Relaxed structures: P4/mmm NbIr(101) on Fm-3m LaTe(100)

5 cells of NbIr(101) on 3 of LaTe(100), with [10-1] along [011]; the film is strained by −3.8% and −4.7% in the plane and +3.6% along its normal. The learned potential PET-MAD placed the film on the substrate, for up to three pairs of terminations. DFT then relaxed up to 6 Å on each side of the interface, with the rest of the substrate held and the rest of the film rigid, and the same atoms of each slab alone.

The interface (30 Ir, 12 La, 30 Nb and 12 Te atoms), relaxed in r2SCAN+rVV10:
84
Lattice="4.5725 0 0 0 13.7174 0 0 0 38.4" pbc="T T F"
Te 0.015 4.565 6.762
Te 0.015 9.137 6.762
Te 0.015 13.71 6.762
La 2.302 2.28 7.175
La 2.302 6.853 7.175
La 2.302 11.425 7.175
La 0.008 4.566 10.095
La 0.008 9.139 10.095
La 0.008 13.711 10.095
Te 2.295 2.281 10.25
Te 2.295 6.853 10.25
Te 2.295 11.426 10.25
La 2.286 2.266 13.36
La 2.286 6.877 13.36
La 2.286 11.43 13.422
Te 4.571 4.572 13.491
Te 0 9.152 13.466
Te 0 13.709 13.466
Te 2.28 2.297 16.511
Te 2.28 6.855 16.512
Te 2.278 11.435 16.69
La 4.561 0.017 16.902
La 4.561 9.136 16.901
La 4.566 4.576 17.072
Nb 2.28 1.845 19.374
Nb 2.28 7.316 19.374
Nb 2.281 10.066 19.462
Nb 2.281 12.813 19.463
Nb 2.282 4.581 19.596
Ir 4.57 0.472 19.802
Ir 4.571 3.204 19.829
Ir 4.571 5.957 19.829
Ir 4.57 8.69 19.802
Ir 0.001 11.44 19.828
Ir 2.306 0.469 21.791
Ir 2.306 8.693 21.791
Ir 2.309 11.44 21.81
Ir 2.304 3.194 21.852
Ir 2.304 5.968 21.853
Nb 0.025 1.828 22.172
Nb 0.023 4.581 22.168
Nb 0.025 7.333 22.172
Nb 0.028 10.073 22.162
Nb 0.028 12.806 22.162
Ir 0.692 0.466 24.414
Nb 2.978 1.837 24.414
Ir 0.692 3.209 24.414
Nb 2.978 4.581 24.414
Ir 0.692 5.953 24.414
Nb 2.978 7.324 24.414
Ir 0.692 8.696 24.414
Nb 2.978 10.068 24.414
Ir 0.692 11.44 24.414
Nb 2.978 12.811 24.414
Ir 3.647 0.466 26.791
Nb 1.361 1.837 26.791
Ir 3.647 3.209 26.791
Nb 1.361 4.581 26.791
Ir 3.647 5.953 26.791
Nb 1.361 7.324 26.791
Ir 3.647 8.696 26.791
Nb 1.361 10.068 26.791
Ir 3.647 11.44 26.791
Nb 1.361 12.811 26.791
Nb 4.309 1.835 29.087
Nb 4.309 4.578 29.087
Nb 4.309 7.322 29.087
Nb 4.309 10.065 29.087
Nb 4.309 12.809 29.087
Ir 2.04 0.463 29.339
Ir 2.04 3.207 29.339
Ir 2.04 5.95 29.339
Ir 2.04 8.694 29.339
Ir 2.04 11.437 29.339
Ir 4.314 0.462 31.394
Ir 4.314 3.205 31.394
Ir 4.314 5.949 31.394
Ir 4.314 8.692 31.394
Ir 4.314 11.436 31.394
Nb 2.031 1.834 31.644
Nb 2.031 4.577 31.644
Nb 2.031 7.321 31.644
Nb 2.031 10.064 31.644
Nb 2.031 12.808 31.644

The strained slab of P4/mmm NbIr(101) alone (30 Ir and 30 Nb atoms), relaxed in r2SCAN+rVV10:
60
Lattice="4.5725 0 0 0 13.7174 0 0 0 25.6" pbc="T T F"
Nb 2.266 1.844 6.677
Nb 2.266 4.587 6.677
Nb 2.266 7.33 6.677
Nb 2.266 10.073 6.677
Nb 2.266 12.818 6.677
Ir 4.555 0.472 7.018
Ir 4.555 3.215 7.018
Ir 4.555 5.959 7.019
Ir 4.555 8.702 7.018
Ir 4.555 11.446 7.018
Ir 2.266 0.472 9.009
Ir 2.266 3.215 9.01
Ir 2.266 5.959 9.01
Ir 2.266 8.702 9.009
Ir 2.266 11.446 9.008
Nb 4.556 1.843 9.342
Nb 4.556 4.587 9.342
Nb 4.556 7.331 9.342
Nb 4.556 10.075 9.342
Nb 4.556 12.818 9.342
Ir 0.639 0.472 11.612
Nb 2.926 1.844 11.612
Ir 0.639 3.216 11.612
Nb 2.926 4.587 11.612
Ir 0.639 5.959 11.612
Nb 2.926 7.331 11.612
Ir 0.639 8.702 11.612
Nb 2.926 10.074 11.612
Ir 0.639 11.446 11.612
Nb 2.926 12.818 11.612
Ir 3.595 0.472 13.988
Nb 1.309 1.844 13.988
Ir 3.595 3.216 13.988
Nb 1.309 4.587 13.988
Ir 3.595 5.959 13.988
Nb 1.309 7.331 13.988
Ir 3.595 8.702 13.988
Nb 1.309 10.074 13.988
Ir 3.595 11.446 13.988
Nb 1.309 12.818 13.988
Nb 4.256 1.841 16.285
Nb 4.256 4.584 16.285
Nb 4.256 7.328 16.285
Nb 4.256 10.071 16.285
Nb 4.256 12.815 16.285
Ir 1.987 0.469 16.537
Ir 1.987 3.213 16.537
Ir 1.987 5.956 16.537
Ir 1.987 8.7 16.537
Ir 1.987 11.443 16.537
Ir 4.262 0.468 18.591
Ir 4.262 3.212 18.591
Ir 4.262 5.955 18.591
Ir 4.262 8.699 18.591
Ir 4.262 11.442 18.591
Nb 1.979 1.84 18.841
Nb 1.979 4.583 18.841
Nb 1.979 7.327 18.841
Nb 1.979 10.07 18.841
Nb 1.979 12.814 18.841
